Relaxed crystal structures

KCr2O4 (P21/m), relaxed in r2SCAN+U:
{"group": "P2_1/m", "cell": {"a": 5.06, "b": 5.839, "c": 6.481, "beta": 104.16}, "sites": [["K", "2e", 0.2018, 0.25, 0.5038], ["Cr", "2e", -0.0036, 0.25, -0.007], ["Cr", "2b", 0.5, 0, 0], ["O", "2e", 0.3783, 0.25, 0.1516], ["O", "2e", 0.6167, 0.25, 0.8426], ["O", "4f", 0.8844, 0.0019, 0.1597]]}

Ga3CrO6 (P21/m), relaxed in r2SCAN+U:
{"group": "P2_1/m", "cell": {"a": 12.276, "b": 3.042, "c": 5.806, "beta": 103.47}, "sites": [["Ga", "2e", 0.8397, 0.75, 0.7986], ["Cr", "2e", 0.9089, 0.25, 0.3229], ["O", "2e", 0.9139, 0.75, 0.1107], ["O", "2e", 0.9227, 0.75, 0.565], ["O", "2e", 0.7446, 0.25, 0.2513], ["Ga", "2e", 0.3414, 0.25, 0.7973], ["Ga", "2e", 0.4089, 0.75, 0.316], ["O", "2e", 0.4147, 0.25, 0.111], ["O", "2e", 0.4234, 0.25, 0.564], ["O", "2e", 0.2464, 0.75, 0.2582]]}

Al3CrO6 (P21/m), relaxed in r2SCAN+U:
{"group": "P2_1/m", "cell": {"a": 11.961, "b": 2.947, "c": 5.674, "beta": 103.53}, "sites": [["Al", "2e", 0.8331, 0.75, 0.7902], ["Cr", "2e", 0.9059, 0.25, 0.3187], ["O", "2e", 0.9065, 0.75, 0.0949], ["O", "2e", 0.9202, 0.75, 0.5726], ["O", "2e", 0.7359, 0.25, 0.2471], ["Al", "2e", 0.3459, 0.25, 0.8029], ["Al", "2e", 0.41, 0.75, 0.3208], ["O", "2e", 0.4129, 0.25, 0.1146], ["O", "2e", 0.425, 0.25, 0.5685], ["O", "2e", 0.2494, 0.75, 0.2636]]}

Ga3CrO6 (P-4m2), relaxed in r2SCAN+U:
{"group": "P-4m2", "cell": {"a": 5.953, "c": 11.853}, "sites": [["Cr", "4j", 0.2561, 0, 0.0914], ["Ga", "4k", 0.2424, 0.5, 0.4073], ["Ga", "2g", 0, 0.5, 0.1587], ["Ga", "2f", 0.5, 0.5, 0.1509], ["Ga", "2e", 0, 0, 0.3501], ["Ga", "2g", 0, 0.5, 0.6568], ["O", "4j", 0.2282, 0, 0.9215], ["O", "4k", 0.2214, 0.5, 0.9179], ["O", "4j", 0.2476, 0, 0.257], ["O", "4k", 0.2532, 0.5, 0.2442], ["O", "4k", 0.2756, 0.5, 0.5786], ["O", "4j", 0.28, 0, 0.5818]]}

Ga3CrO6 (I-4m2), relaxed in r2SCAN+U:
{"group": "I-4m2", "cell": {"a": 5.953, "c": 23.728}, "sites": [["Cr", "8i", 0.2577, 0, 0.0459], ["Ga", "8i", 0.2415, 0, 0.7036], ["Ga", "4f", 0, 0.5, 0.0781], ["Ga", "4e", 0, 0, 0.5767], ["Ga", "4e", 0, 0, 0.1724], ["Ga", "4f", 0, 0.5, 0.6745], ["O", "8i", 0.2267, 0, 0.961], ["O", "8i", 0.2774, 0, 0.4586], ["O", "8i", 0.2503, 0, 0.1286], ["O", "8i", 0.251, 0, 0.6221], ["O", "8i", 0.2761, 0, 0.7893], ["O", "8i", 0.2205, 0, 0.2909]]}

Ga5Cr7O17 (Cmcm), relaxed in r2SCAN+U:
{"group": "Cmcm", "cell": {"a": 5.853, "b": 10.121, "c": 23.37}, "sites": [["Ga", "4c", 0, 0.4073, 0.25], ["Ga", "8f", 0, 0.333, 0.6753], ["Ga", "8f", 0, 0.3338, 0.5259], ["Cr", "4a", 0, 0, 0], ["Cr", "8f", 0, 0.1684, 0.1048], ["Cr", "16h", 0.2497, 0.0842, 0.6037], ["O", "4c", 0, 0.6168, 0.25], ["O", "8f", 0, 0.0001, 0.6424], ["O", "8f", 0, 0.1581, 0.5503], ["O", "8f", 0, 0.3334, 0.054], ["O", "8f", 0, 0.4946, 0.1456], ["O", "16h", 0.2361, 0.0792, 0.0508], ["O", "16h", 0.2471, 0.2522, 0.1464]]}

Ga3CrO6 (P21/m), relaxed in r2SCAN+U:
{"group": "P2_1/m", "cell": {"a": 11.901, "b": 3.042, "c": 5.81, "beta": 89.78}, "sites": [["Cr", "2e", 0.0903, 0.75, 0.6311], ["Ga", "2e", 0.1596, 0.25, 0.1184], ["Ga", "2e", 0.3417, 0.25, 0.625], ["Ga", "2e", 0.4091, 0.75, 0.141], ["O", "2e", 0.0835, 0.25, 0.8452], ["O", "2e", 0.0788, 0.25, 0.396], ["O", "2e", 0.2553, 0.75, 0.6284], ["O", "2e", 0.2461, 0.75, 0.1258], ["O", "2e", 0.4163, 0.25, 0.3481], ["O", "2e", 0.4226, 0.25, 0.8998]]}

Ga3CrO6 (Amm2), relaxed in r2SCAN+U:
{"group": "Amm2", "cell": {"a": 5.951, "b": 5.953, "c": 23.724}, "sites": [["Cr", "4c", 0.2556, 0, 0.0457], ["Cr", "4d", 0, 0.2573, 0.9542], ["Ga", "4c", 0.2428, 0, 0.7034], ["Ga", "4e", 0.5, 0.2587, 0.7961], ["Ga", "2a", 0, 0, 0.5794], ["Ga", "2b", 0.5, 0, 0.575], ["Ga", "2a", 0, 0, 0.1752], ["Ga", "2b", 0.5, 0, 0.1713], ["Ga", "2b", 0.5, 0, 0.9217], ["Ga", "2b", 0.5, 0, 0.4229], ["Ga", "2a", 0, 0, 0.8275], ["Ga", "2a", 0, 0, 0.3257], ["O", "4d", 0, 0.2288, 0.0391], ["O", "4e", 0.5, 0.2208, 0.041], ["O", "4c", 0.2472, 0, 0.1284], ["O", "4c", 0.2537, 0, 0.6219], ["O", "4e", 0.5, 0.2753, 0.2106], ["O", "4d", 0, 0.2804, 0.2089], ["O", "4c", 0.2271, 0, 0.9609], ["O", "4c", 0.2227, 0, 0.4584], ["O", "4d", 0, 0.2499, 0.8714], ["O", "4e", 0.5, 0.2487, 0.8776], ["O", "4c", 0.2762, 0, 0.789], ["O", "4c", 0.279, 0, 0.2907]]}

Ga5Cr3O12 (P21/m), relaxed in r2SCAN+U:
{"group": "P2_1/m", "cell": {"a": 23.827, "b": 3.045, "c": 5.81, "beta": 90.06}, "sites": [["Cr", "2e", 0.0453, 0.75, 0.6334], ["Cr", "2e", 0.2052, 0.75, 0.1342], ["Cr", "2e", 0.2955, 0.25, 0.8714], ["Ga", "2e", 0.0796, 0.25, 0.1217], ["Ga", "2e", 0.1708, 0.25, 0.622], ["Ga", "2e", 0.33, 0.75, 0.3836], ["Ga", "2e", 0.421, 0.75, 0.876], ["Ga", "2e", 0.4546, 0.25, 0.3596], ["O", "2e", 0.0419, 0.25, 0.8471], ["O", "2e", 0.039, 0.25, 0.3984], ["O", "2e", 0.1279, 0.75, 0.6314], ["O", "2e", 0.1226, 0.75, 0.1318], ["O", "2e", 0.2086, 0.25, 0.3479], ["O", "2e", 0.2111, 0.25, 0.8995], ["O", "2e", 0.2921, 0.75, 0.6574], ["O", "2e", 0.2896, 0.75, 0.1066], ["O", "2e", 0.3779, 0.25, 0.8731], ["O", "2e", 0.3732, 0.25, 0.3758], ["O", "2e", 0.4582, 0.75, 0.1525], ["O", "2e", 0.4613, 0.75, 0.6006]]}

Fe3CrO6 (I-4m2), relaxed in r2SCAN+U:
{"group": "I-4m2", "cell": {"a": 6.031, "c": 24.088}, "sites": [["Cr", "8i", 0.2571, 0, 0.0438], ["Fe", "8i", 0.2392, 0, 0.704], ["Fe", "4f", 0, 0.5, 0.077], ["Fe", "4e", 0, 0, 0.575], ["Fe", "4e", 0, 0, 0.1697], ["Fe", "4f", 0, 0.5, 0.6712], ["O", "8i", 0.2212, 0, 0.9613], ["O", "8i", 0.2841, 0, 0.4594], ["O", "8i", 0.2488, 0, 0.1255], ["O", "8i", 0.2524, 0, 0.6209], ["O", "8i", 0.2722, 0, 0.7888], ["O", "8i", 0.223, 0, 0.2938]]}
